Relaxed structures: R-3 CaPdF6(01-12) on Fm-3m CaF2(110)

3 cells of CaPdF6(01-12) on 4 of CaF2(110), with [01-1-1] along [001]; the film is strained by +1.2% and −4.9% in the plane and +1.1% along its normal. The learned potential PET-MAD placed the film on the substrate, for up to three pairs of terminations. DFT then relaxed up to 6 Å on each side of the interface, with the rest of the substrate held and the rest of the film rigid, and the same atoms of each slab alone.

The interface (55 Ca, 170 F and 15 Pd atoms), relaxed in r2SCAN+rVV10:
240
Lattice="0 5.4269 0 -15.3495 0 0 0 0 50.4" pbc="T T F"
F -15.347 1.426 6.525
F -11.509 1.426 6.525
F -7.672 1.426 6.525
F -3.835 1.426 6.525
F -15.346 4 6.533
F -11.509 4 6.533
F -7.671 4 6.533
F -3.834 4 6.533
Ca -13.428 2.713 6.713
Ca -9.591 2.713 6.713
Ca -5.753 2.713 6.713
Ca -1.916 2.713 6.713
Ca -11.511 0 8.384
Ca -7.673 0 8.384
Ca -3.836 0 8.384
Ca 0.001 0 8.384
F -13.429 1.349 8.487
F -9.591 1.349 8.487
F -5.754 1.349 8.487
F -1.917 1.349 8.487
F -13.428 4.078 8.489
F -9.591 4.078 8.489
F -5.754 4.078 8.489
F -1.916 4.078 8.489
F -11.511 1.355 10.371
F -7.673 1.355 10.371
F -3.836 1.355 10.371
F 0.001 1.355 10.371
Ca -13.43 2.713 10.406
Ca -9.593 2.713 10.406
Ca -5.755 2.713 10.406
Ca -1.918 2.713 10.406
F -11.511 4.071 10.372
F -7.674 4.071 10.372
F -3.836 4.071 10.372
F 0.001 4.071 10.372
Ca -11.512 0 12.301
Ca -7.675 0 12.301
Ca -3.837 0 12.301
Ca 0 0 12.301
F -13.431 1.357 12.301
F -9.593 1.357 12.301
F -5.756 1.357 12.301
F -1.919 1.357 12.301
F -13.431 4.07 12.301
F -9.593 4.07 12.301
F -5.756 4.07 12.301
F -1.919 4.07 12.301
F -11.512 1.357 14.219
F -7.675 1.357 14.219
F -3.837 1.357 14.219
F 0 1.357 14.219
Ca -13.431 2.713 14.219
Ca -9.593 2.713 14.219
Ca -5.756 2.713 14.219
Ca -1.919 2.713 14.219
F -11.512 4.07 14.219
F -7.675 4.07 14.219
F -3.837 4.07 14.219
F 0 4.07 14.219
Ca -11.512 0 16.138
Ca -7.675 0 16.138
Ca -3.837 0 16.138
Ca 0 0 16.138
F -13.431 1.357 16.138
F -9.593 1.357 16.138
F -5.756 1.357 16.138
F -1.919 1.357 16.138
F -13.431 4.07 16.138
F -9.593 4.07 16.138
F -5.756 4.07 16.138
F -1.919 4.07 16.138
F -11.512 1.357 18.057
F -7.675 1.357 18.057
F -3.837 1.357 18.057
F 0 1.357 18.057
Ca -13.431 2.713 18.057
Ca -9.593 2.713 18.057
Ca -5.756 2.713 18.057
Ca -1.919 2.713 18.057
F -11.512 4.07 18.057
F -7.675 4.07 18.057
F -3.837 4.07 18.057
F 0 4.07 18.057
F -13.409 4.072 19.946
F -5.763 4.097 19.948
F -1.922 4.076 19.921
Ca 0.001 5.404 19.926
Ca -11.514 0.002 19.981
F -1.972 1.35 19.972
F -13.383 1.352 19.979
F -9.522 1.391 20.039
F -5.831 1.388 20.014
F -9.603 4.088 19.965
Ca -7.683 5.425 19.963
Ca -3.831 5.425 19.975
F -0.011 1.315 21.773
F -3.773 4.022 21.795
F -0.007 3.995 21.753
F -7.696 4.103 21.828
Ca -13.445 2.671 21.93
Ca -1.92 2.663 21.911
Ca -9.608 2.796 21.932
Ca -5.738 2.803 21.856
F -11.539 4.039 21.858
F -11.396 1.325 21.972
F -3.983 1.318 21.975
F -7.666 1.443 22.302
F -5.697 4.387 23.416
Ca -0.033 5.345 23.574
F -13.538 1.274 23.718
F -1.885 1.27 23.711
F -13.519 4.077 23.706
F -1.877 4.055 23.68
F -9.556 4.242 23.667
Ca -11.662 5.345 23.773
Ca -3.699 5.367 23.798
Ca -7.637 5.328 23.923
F -10.063 1.275 24.684
F -5.34 1.306 24.788
F -11.41 3.693 25.613
F -6.357 3.989 25.694
F -3.393 3.792 25.926
F -0.683 5.28 25.851
F -12.928 0.533 26.129
F -7.928 0.755 26.252
F -14.002 3.434 26.442
F -8.834 3.675 26.506
F -3.045 0.881 26.594
Ca -10.037 1.829 26.817
Ca -4.95 2.152 26.797
Ca -14.838 1.482 27.149
Pd -12.443 4.346 27.067
Pd -2.114 4.7 27.071
Pd -7.323 4.604 27.208
F -1.216 3.052 27.434
F -10.903 5.301 27.666
F -5.784 0.161 27.753
F -11.938 2.719 27.908
F -6.721 3.001 28.019
F -1.019 0.224 28.292
F -3.322 4.356 28.493
F -13.487 5.066 28.535
F -8.335 5.153 28.728
F -4.291 2.001 29.146
F -9.431 2.159 29.11
F -14.45 2.148 29.205
F -11.825 1.566 30.201
F -6.72 1.585 30.214
F -10.916 4.098 30.214
F -5.738 4.116 30.229
F -1.646 1.655 30.263
F -0.653 4.113 30.271
Ca -2.618 5.125 30.724
Pd -10.243 2.418 30.825
Pd -5.123 2.409 30.829
Ca -12.811 5.126 30.831
Pd -0.014 2.426 30.863
Ca -7.667 5.122 30.879
F -14.695 0.747 31.459
F -9.578 0.747 31.459
F -4.462 0.747 31.459
F -13.789 3.253 31.51
F -8.672 3.253 31.51
F -3.556 3.253 31.51
F -11.073 2.727 32.526
F -5.957 2.727 32.526
F -0.84 2.727 32.526
F -11.977 5.399 32.936
F -6.861 5.399 32.936
F -1.744 5.399 32.936
F -13.473 1.954 34.002
F -8.356 1.954 34.002
F -3.24 1.954 34.002
F -14.377 4.878 33.955
F -9.261 4.878 33.955
F -4.144 4.878 33.955
Pd -12.803 0.285 34.634
Pd -7.687 0.285 34.634
Pd -2.57 0.285 34.634
Ca -10.247 2.998 34.632
Ca -5.13 2.998 34.632
Ca -0.014 2.998 34.632
F -11.23 1.12 35.316
F -6.114 1.12 35.316
F -0.997 1.12 35.316
F -12.137 4.04 35.265
F -7.02 4.04 35.265
F -1.904 4.04 35.265
F -13.632 0.593 36.331
F -8.515 0.593 36.331
F -3.399 0.593 36.331
F -14.536 3.266 36.742
F -9.419 3.266 36.742
F -4.303 3.266 36.742
F -11.819 2.744 37.761
F -6.702 2.744 37.761
F -1.586 2.744 37.761
F -10.915 5.247 37.808
F -5.798 5.247 37.808
F -0.682 5.247 37.808
Ca -12.805 0.865 38.438
Ca -7.689 0.865 38.438
Ca -2.572 0.865 38.438
Pd -10.245 3.578 38.44
Pd -5.129 3.578 38.44
Pd -0.012 3.578 38.44
F -14.711 1.9 39.075
F -9.594 1.9 39.075
F -4.478 1.9 39.075
F -13.792 4.417 39.121
F -8.675 4.417 39.121
F -3.559 4.417 39.121
F -11.143 3.888 40.102
F -6.027 3.888 40.102
F -0.91 3.888 40.102
F -12.094 1.121 40.61
F -6.978 1.121 40.61
F -1.861 1.121 40.61
F -14.559 0.635 41.622
F -9.442 0.635 41.622
F -4.326 0.635 41.622
F -13.645 3.178 41.598
F -8.528 3.178 41.598
F -3.412 3.178 41.598
Ca -10.476 4.184 42.181
Ca -5.359 4.184 42.181
Ca -0.243 4.184 42.181
Pd -13.002 1.515 42.288
Pd -7.886 1.515 42.288
Pd -2.769 1.515 42.288
F -11.448 2.381 42.983
F -6.331 2.381 42.983
F -1.215 2.381 42.983
F -12.329 5.273 42.97
F -7.212 5.273 42.97
F -2.096 5.273 42.97
F -13.928 1.916 43.875
F -8.811 1.916 43.875
F -3.695 1.916 43.875

The strained slab of R-3 CaPdF6(01-12) alone (15 Ca, 90 F and 15 Pd atoms), relaxed in r2SCAN+rVV10:
120
Lattice="0 5.4269 0 -15.3495 0 0 0 0 32" pbc="T T F"
F -11.408 3.469 6.884
F -6.21 3.987 6.924
F -3.288 3.685 7.043
F -0.848 5.287 7.029
F -13.068 0.408 7.282
F -8.131 0.748 7.38
F -13.995 3.283 7.617
F -8.782 3.583 7.733
F -3.174 0.86 7.883
Pd -12.482 4.266 8.234
Ca -10.004 1.825 8.28
Ca -4.766 2.421 8.306
Pd -7.331 4.684 8.306
Pd -2.191 4.681 8.253
Ca -14.922 1.367 8.364
F -1.228 3.061 8.606
F -5.872 0.39 8.802
F -10.965 5.274 8.821
F -11.941 2.716 9.203
F -6.651 3.189 9.272
F -1.179 0.228 9.542
F -3.458 4.209 9.627
F -13.532 5.038 9.691
F -8.362 5.25 9.833
F -14.489 2.108 10.437
F -9.383 2.184 10.405
F -4.247 1.916 10.462
F -11.816 1.554 11.459
F -6.716 1.586 11.46
F -1.658 1.655 11.532
F -10.908 4.103 11.485
F -5.72 4.12 11.511
F -0.657 4.104 11.511
Ca -2.63 5.114 11.918
Ca -12.84 5.117 12.042
Pd -10.245 2.418 12.097
Pd -5.121 2.4 12.103
Pd -0.019 2.418 12.112
Ca -7.685 5.115 12.058
F -14.697 0.742 12.712
F -9.581 0.742 12.712
F -4.464 0.742 12.712
F -13.791 3.248 12.763
F -8.675 3.248 12.763
F -3.558 3.248 12.763
F -11.076 2.722 13.778
F -5.959 2.722 13.778
F -0.843 2.722 13.778
F -11.98 5.394 14.189
F -6.863 5.394 14.189
F -1.747 5.394 14.189
F -14.38 4.872 15.208
F -9.263 4.872 15.208
F -4.147 4.872 15.208
F -13.475 1.948 15.255
F -8.359 1.948 15.255
F -3.242 1.948 15.255
Pd -12.806 0.28 15.887
Pd -7.689 0.28 15.887
Pd -2.573 0.28 15.887
Ca -10.249 2.993 15.885
Ca -5.133 2.993 15.885
Ca -0.016 2.993 15.885
F -12.139 4.035 16.518
F -7.023 4.035 16.518
F -1.906 4.035 16.518
F -11.233 1.115 16.569
F -6.116 1.115 16.569
F -1 1.115 16.569
F -13.634 0.588 17.584
F -8.518 0.588 17.584
F -3.401 0.588 17.584
F -14.538 3.261 17.995
F -9.422 3.261 17.995
F -4.305 3.261 17.995
F -11.821 2.739 19.014
F -6.705 2.739 19.014
F -1.588 2.739 19.014
F -10.917 5.242 19.061
F -5.801 5.242 19.061
F -0.684 5.242 19.061
Ca -12.808 0.86 19.691
Ca -7.691 0.86 19.691
Ca -2.575 0.86 19.691
Pd -10.248 3.573 19.693
Pd -5.131 3.573 19.693
Pd -0.015 3.573 19.693
F -14.713 1.895 20.328
F -9.597 1.895 20.328
F -4.48 1.895 20.328
F -13.794 4.412 20.374
F -8.678 4.412 20.374
F -3.561 4.412 20.374
F -11.146 3.883 21.354
F -6.029 3.883 21.354
F -0.913 3.883 21.354
F -12.097 1.116 21.863
F -6.98 1.116 21.863
F -1.864 1.116 21.863
F -14.561 0.629 22.875
F -9.445 0.629 22.875
F -4.328 0.629 22.875
F -13.647 3.173 22.85
F -8.531 3.173 22.85
F -3.414 3.173 22.85
Ca -10.478 4.179 23.433
Ca -5.362 4.179 23.433
Ca -0.245 4.179 23.433
Pd -13.005 1.51 23.54
Pd -7.888 1.51 23.54
Pd -2.772 1.51 23.54
F -11.45 2.376 24.235
F -6.334 2.376 24.235
F -1.217 2.376 24.235
F -12.331 5.268 24.223
F -7.215 5.268 24.223
F -2.099 5.268 24.223
F -13.93 1.911 25.128
F -8.814 1.911 25.128
F -3.697 1.911 25.128
